Relaxed crystal structures

Sr5Au2O8 (I4/mmm), relaxed in r2SCANh:
{"group": "I4/mmm", "cell": {"a": 8.296, "c": 6.513}, "sites": [["Sr", "2a", 0, 0, 0], ["Sr", "8h", 0.2773, 0.2773, 0], ["Au", "4d", 0, 0.5, 0.25], ["O", "16n", 0, 0.2572, 0.2385]]}

Sr20LuAu7O32 (I-42m), relaxed in r2SCANh:
{"group": "I-42m", "cell": {"a": 11.823, "c": 12.97}, "sites": [["Sr", "8i", 0.2462, 0.2462, 0.1194], ["Sr", "16j", 0.0247, 0.2485, 0.3742], ["Sr", "16j", 0.0315, 0.2561, 0.8756], ["Lu", "2a", 0, 0, 0], ["Au", "2b", 0, 0, 0.5], ["Au", "4c", 0, 0.5, 0], ["Au", "4d", 0, 0.5, 0.25], ["Au", "4e", 0, 0, 0.244], ["O", "8i", 0.1201, 0.1201, 0.2424], ["O", "8i", 0.1203, 0.1203, 0.7474], ["O", "8i", 0.1205, 0.1205, 0.5051], ["O", "8i", 0.1273, 0.1273, 0.0046], ["O", "16j", 0.1185, 0.378, 0.5056], ["O", "16j", 0.1186, 0.3772, 0.244]]}

Sr20Au7AlO32 (I-42m), relaxed in r2SCANh:
{"group": "I-42m", "cell": {"a": 11.706, "c": 13.002}, "sites": [["Sr", "8i", 0.248, 0.248, 0.3752], ["Sr", "16j", 0.0263, 0.2502, 0.1253], ["Sr", "16j", 0.0279, 0.2487, 0.6231], ["Au", "2a", 0, 0, 0], ["Au", "4c", 0, 0.5, 0], ["Au", "4d", 0, 0.5, 0.25], ["Au", "4e", 0, 0, 0.2517], ["Al", "2b", 0, 0, 0.5], ["O", "8i", 0.1108, 0.1108, 0.4864], ["O", "8i", 0.1213, 0.1213, 0.2545], ["O", "8i", 0.1214, 0.1214, 0.7541], ["O", "8i", 0.1216, 0.1216, 0.994], ["O", "16j", 0.1215, 0.378, 0.4942], ["O", "16j", 0.1216, 0.3783, 0.2559]]}

TlSr20Au7O32 (I-42m), relaxed in r2SCANh:
{"group": "I-42m", "cell": {"a": 11.802, "c": 12.996}, "sites": [["Tl", "2a", 0, 0, 0], ["Sr", "8i", 0.2486, 0.2486, 0.1231], ["Sr", "16j", 0.0262, 0.2492, 0.3748], ["Sr", "16j", 0.0295, 0.2543, 0.8753], ["Au", "2b", 0, 0, 0.5], ["Au", "4c", 0, 0.5, 0], ["Au", "4d", 0, 0.5, 0.25], ["Au", "4e", 0, 0, 0.2472], ["O", "8i", 0.1206, 0.1206, 0.2436], ["O", "8i", 0.1207, 0.1207, 0.5055], ["O", "8i", 0.1207, 0.1207, 0.7464], ["O", "8i", 0.1295, 0.1295, 0.0057], ["O", "16j", 0.1193, 0.3783, 0.5055], ["O", "16j", 0.1197, 0.378, 0.2443]]}

Sr20Au7InO32 (I-42m), relaxed in r2SCANh:
{"group": "I-42m", "cell": {"a": 11.784, "c": 12.989}, "sites": [["Sr", "8i", 0.2477, 0.2477, 0.3778], ["Sr", "16j", 0.0258, 0.2492, 0.1254], ["Sr", "16j", 0.0296, 0.2535, 0.6244], ["Au", "2a", 0, 0, 0], ["Au", "4c", 0, 0.5, 0], ["Au", "4d", 0, 0.5, 0.25], ["Au", "4e", 0, 0, 0.2535], ["In", "2b", 0, 0, 0.5], ["O", "8i", 0.1206, 0.1206, 0.2563], ["O", "8i", 0.1208, 0.1208, 0.7535], ["O", "8i", 0.1209, 0.1209, 0.9945], ["O", "8i", 0.125, 0.125, 0.4929], ["O", "16j", 0.1199, 0.3778, 0.2559], ["O", "16j", 0.1197, 0.3782, 0.9945]]}

Sr20Au7SbO32 (I-42m), relaxed in r2SCANh:
{"group": "I-42m", "cell": {"a": 11.768, "c": 13.047}, "sites": [["Sr", "8i", 0.2494, 0.2494, 0.3752], ["Sr", "16j", 0.0265, 0.2485, 0.1247], ["Sr", "16j", 0.0287, 0.2533, 0.6263], ["Au", "2a", 0, 0, 0], ["Au", "4c", 0, 0.5, 0], ["Au", "4d", 0, 0.5, 0.25], ["Au", "4e", 0, 0, 0.2521], ["Sb", "2b", 0, 0, 0.5], ["O", "8i", 0.1212, 0.1212, 0.9944], ["O", "8i", 0.1215, 0.1215, 0.2553], ["O", "8i", 0.1218, 0.1218, 0.7557], ["O", "8i", 0.1245, 0.1245, 0.4932], ["O", "16j", 0.1196, 0.3776, 0.2557], ["O", "16j", 0.1207, 0.3786, 0.9946]]}

Sr20BiAu7O32 (I-42m), relaxed in r2SCANh:
{"group": "I-42m", "cell": {"a": 11.849, "c": 12.988}, "sites": [["Sr", "8i", 0.2479, 0.2479, 0.1214], ["Sr", "16j", 0.0255, 0.2484, 0.3747], ["Sr", "16j", 0.0313, 0.2572, 0.8748], ["Bi", "2a", 0, 0, 0], ["Au", "2b", 0, 0, 0.5], ["Au", "4c", 0, 0.5, 0], ["Au", "4d", 0, 0.5, 0.25], ["Au", "4e", 0, 0, 0.2456], ["O", "8i", 0.1202, 0.1202, 0.2428], ["O", "8i", 0.1203, 0.1203, 0.5051], ["O", "8i", 0.1204, 0.1204, 0.7466], ["O", "8i", 0.1333, 0.1333, 0.003], ["O", "16j", 0.1182, 0.3773, 0.2442], ["O", "16j", 0.1181, 0.3782, 0.5056]]}

Sr20BiAu7O32 (Fmm2), no spin, relaxed in r2SCANh:
{"group": "Fmm2", "cell": {"a": 16.339, "b": 17.057, "c": 13.078}, "sites": [["Bi", "4a", 0, 0, 0.0347], ["Au", "4a", 0, 0, 0.257], ["Au", "4a", 0, 0, 0.5008], ["Au", "4a", 0, 0, 0.7485], ["Au", "8b", 0.25, 0.25, -0.0004], ["Au", "8b", 0.25, 0.25, 0.2513], ["Sr", "8d", 0.2471, 0, 0.1219], ["Sr", "8c", 0, 0.2493, 0.8772], ["Sr", "16e", 0.1375, 0.1097, 0.3762], ["Sr", "16e", 0.113, 0.1371, 0.6252], ["Sr", "16e", 0.1379, 0.1095, 0.8736], ["Sr", "16e", 0.115, 0.1476, 0.1262], ["O", "8d", 0.1236, 0, 0.2469], ["O", "8c", 0, 0.1181, 0.7531], ["O", "8d", 0.1235, 0, 0.5053], ["O", "8c", 0, 0.1183, 0.4949], ["O", "8d", 0.1234, 0, 0.7429], ["O", "8c", 0, 0.1194, 0.2572], ["O", "8d", 0.1303, 0, -0.0036], ["O", "8c", 0, 0.1228, 0.985], ["O", "16e", 0.2478, 0.1317, 0.244], ["O", "16e", 0.1268, 0.2475, 0.7556], ["O", "16e", 0.2513, 0.1319, 0.5062], ["O", "16e", 0.1269, 0.2471, 0.4957]]}

Sr20Au7GaO32 (I-42m), relaxed in r2SCANh:
{"group": "I-42m", "cell": {"a": 11.721, "c": 13.003}, "sites": [["Sr", "8i", 0.2483, 0.2483, 0.3754], ["Sr", "16j", 0.0264, 0.2501, 0.1253], ["Sr", "16j", 0.028, 0.2495, 0.6236], ["Au", "2a", 0, 0, 0], ["Au", "4c", 0, 0.5, 0], ["Au", "4d", 0, 0.5, 0.25], ["Au", "4e", 0, 0, 0.2517], ["Ga", "2b", 0, 0, 0.5], ["O", "8i", 0.1151, 0.1151, 0.4879], ["O", "8i", 0.1212, 0.1212, 0.2548], ["O", "8i", 0.1213, 0.1213, 0.7542], ["O", "8i", 0.1215, 0.1215, 0.994], ["O", "16j", 0.1214, 0.3783, 0.2558], ["O", "16j", 0.1215, 0.3784, 0.4943]]}

Sr20Au7ScO32 (I-42m), relaxed in r2SCANh:
{"group": "I-42m", "cell": {"a": 11.778, "c": 12.979}, "sites": [["Sr", "8i", 0.2466, 0.2466, 0.3788], ["Sr", "16j", 0.0252, 0.2492, 0.1258], ["Sr", "16j", 0.03, 0.2533, 0.6237], ["Au", "2a", 0, 0, 0], ["Au", "4c", 0, 0.5, 0], ["Au", "4d", 0, 0.5, 0.25], ["Au", "4e", 0, 0, 0.2549], ["Sc", "2b", 0, 0, 0.5], ["O", "8i", 0.1205, 0.1205, 0.2566], ["O", "8i", 0.1207, 0.1207, 0.7528], ["O", "8i", 0.1209, 0.1209, 0.9946], ["O", "8i", 0.1217, 0.1217, 0.4914], ["O", "16j", 0.1199, 0.3778, 0.256], ["O", "16j", 0.1197, 0.3782, 0.9944]]}
